Relaxed crystal structures

CrFe2AlB4 (Pmmm), relaxed in PBEsol:
{"group": "Pmmm", "cell": {"a": 2.925, "b": 2.812, "c": 8.08}, "sites": [["Cr", "1a", 0, 0, 0], ["Fe", "2s", 0.5, 0, 0.2981], ["Al", "1g", 0, 0.5, 0.5], ["B", "2r", 0, 0.5, 0.2221], ["B", "2t", 0.5, 0.5, 0.108]]}

CrMn2GaB4 (Pmmm), relaxed in PBEsol:
{"group": "Pmmm", "cell": {"a": 2.949, "b": 2.825, "c": 8.071}, "sites": [["Cr", "1a", 0, 0, 0], ["Mn", "2s", 0.5, 0, 0.2976], ["Ga", "1g", 0, 0.5, 0.5], ["B", "2r", 0, 0.5, 0.2207], ["B", "2t", 0.5, 0.5, 0.1082]]}

CrFe3B2 (Fmm2), relaxed in PBEsol:
{"group": "Fmm2", "cell": {"a": 4.099, "b": 7.224, "c": 6.941}, "sites": [["Cr", "4a", 0, 0, 0.165], ["Fe", "4a", 0, 0, 0.8411], ["Fe", "8c", 0, 0.1607, 0.5078], ["B", "8b", 0.25, 0.25, 0.2599]]}

CrMn2AlB4 (Pmmm), relaxed in PBEsol:
{"group": "Pmmm", "cell": {"a": 2.927, "b": 2.811, "c": 8.105}, "sites": [["Cr", "1a", 0, 0, 0], ["Mn", "2s", 0.5, 0, 0.2985], ["Al", "1g", 0, 0.5, 0.5], ["B", "2r", 0, 0.5, 0.2215], ["B", "2t", 0.5, 0.5, 0.1077]]}
